Relaxed structures: P42/mnm SnO2(110) on F-43m GaP(110)

3 cells of SnO2(110) on 3 of GaP(110), with [1-10] along [1-1-2]; the film is strained by −1.0% and −2.1% in the plane and +1.0% along its normal. The learned potential PET-MAD placed the film on the substrate, for up to three pairs of terminations. DFT then relaxed up to 6 Å on each side of the interface, with the rest of the substrate held and the rest of the film rigid, and the same atoms of each slab alone.

The strained slab of P42/mnm SnO2(110) alone (72 O and 36 Sn atoms), relaxed in r2SCAN+rVV10:
108
Lattice="3.8427 5.4344 0 -7.6854 5.4344 0 0 0 33.6" pbc="T T F"
O 1.929 3.451 6.958
O -0.633 5.263 6.958
O -3.195 7.074 6.958
Sn 0.641 4.347 8.145
Sn -1.921 6.159 8.145
Sn -4.483 7.97 8.145
O -0.565 2.643 8.156
O -3.126 4.454 8.156
O 1.845 6.05 8.193
O -5.689 6.266 8.156
O -0.717 7.862 8.193
O -3.279 9.674 8.193
Sn 0.001 0.726 8.441
Sn -2.561 2.538 8.441
Sn -5.122 4.349 8.441
O 1.915 3.432 9.614
O -0.646 5.244 9.614
O -3.208 7.055 9.614
O 0.008 0.736 10.427
O -2.554 2.547 10.427
O -5.115 4.359 10.427
O -0.111 3.285 11.727
Sn 1.925 3.446 11.661
O -2.673 5.096 11.727
Sn -0.637 5.258 11.661
O 1.4 5.422 11.714
O -5.234 6.908 11.727
Sn -3.199 7.069 11.661
O -1.162 7.233 11.714
O -3.724 9.045 11.714
Sn -1.277 1.636 11.765
Sn -3.838 3.448 11.765
Sn -6.4 5.259 11.765
O 0.004 0.731 13.039
O -2.557 2.542 13.039
O -5.119 4.354 13.039
O 1.927 3.449 13.777
O -0.635 5.261 13.777
O -3.197 7.072 13.777
Sn 0.006 0.732 15.104
Sn -2.556 2.543 15.104
O -0.528 2.699 15.104
Sn -5.117 4.355 15.104
Sn 0.646 4.355 15.104
O -3.09 4.51 15.104
O 1.821 6.01 15.102
Sn -1.916 6.167 15.104
O -5.651 6.322 15.104
O -0.741 7.822 15.102
Sn -4.478 7.978 15.104
O -3.303 9.633 15.102
O 1.926 3.448 16.431
O -0.636 5.259 16.431
O -3.198 7.071 16.431
O 0.005 0.732 17.169
O -2.557 2.543 17.169
O -5.118 4.355 17.169
Sn -1.275 1.638 18.497
O -0.101 3.293 18.495
Sn -3.837 3.45 18.497
Sn 1.928 3.449 18.496
O -2.662 5.105 18.495
Sn -6.399 5.261 18.497
Sn -0.634 5.261 18.496
O 1.394 5.416 18.497
O -5.224 6.916 18.495
Sn -3.196 7.072 18.496
O -1.168 7.228 18.497
O -3.73 9.039 18.497
O 0.004 0.731 19.823
O -2.557 2.542 19.823
O -5.119 4.354 19.823
O 1.927 3.449 20.561
O -0.635 5.261 20.561
O -3.197 7.072 20.561
Sn 0.644 4.353 21.835
Sn -1.917 6.165 21.835
Sn -4.479 7.976 21.835
Sn 0.003 0.728 21.933
Sn -2.558 2.54 21.933
O -0.523 2.702 21.887
Sn -5.12 4.351 21.933
O -3.084 4.513 21.887
O 1.812 6.003 21.874
O -5.646 6.325 21.887
O -0.75 7.815 21.874
O -3.312 9.626 21.874
O 1.929 3.452 23.17
O -0.633 5.264 23.17
O -3.195 7.075 23.17
O -0.005 0.715 23.989
O -2.567 2.526 23.989
O -5.129 4.338 23.989
Sn 1.922 3.442 25.162
Sn -0.64 5.253 25.162
Sn -3.202 7.065 25.162
O -0.077 3.333 25.424
O -2.639 5.144 25.424
O -5.201 6.956 25.424
Sn -1.282 1.629 25.451
Sn -3.843 3.44 25.451
Sn -6.405 5.252 25.451
O 1.354 5.356 25.462
O -1.208 7.168 25.462
O -3.769 8.979 25.462
O 0.004 0.73 26.639
O -2.558 2.542 26.639
O -5.12 4.353 26.639
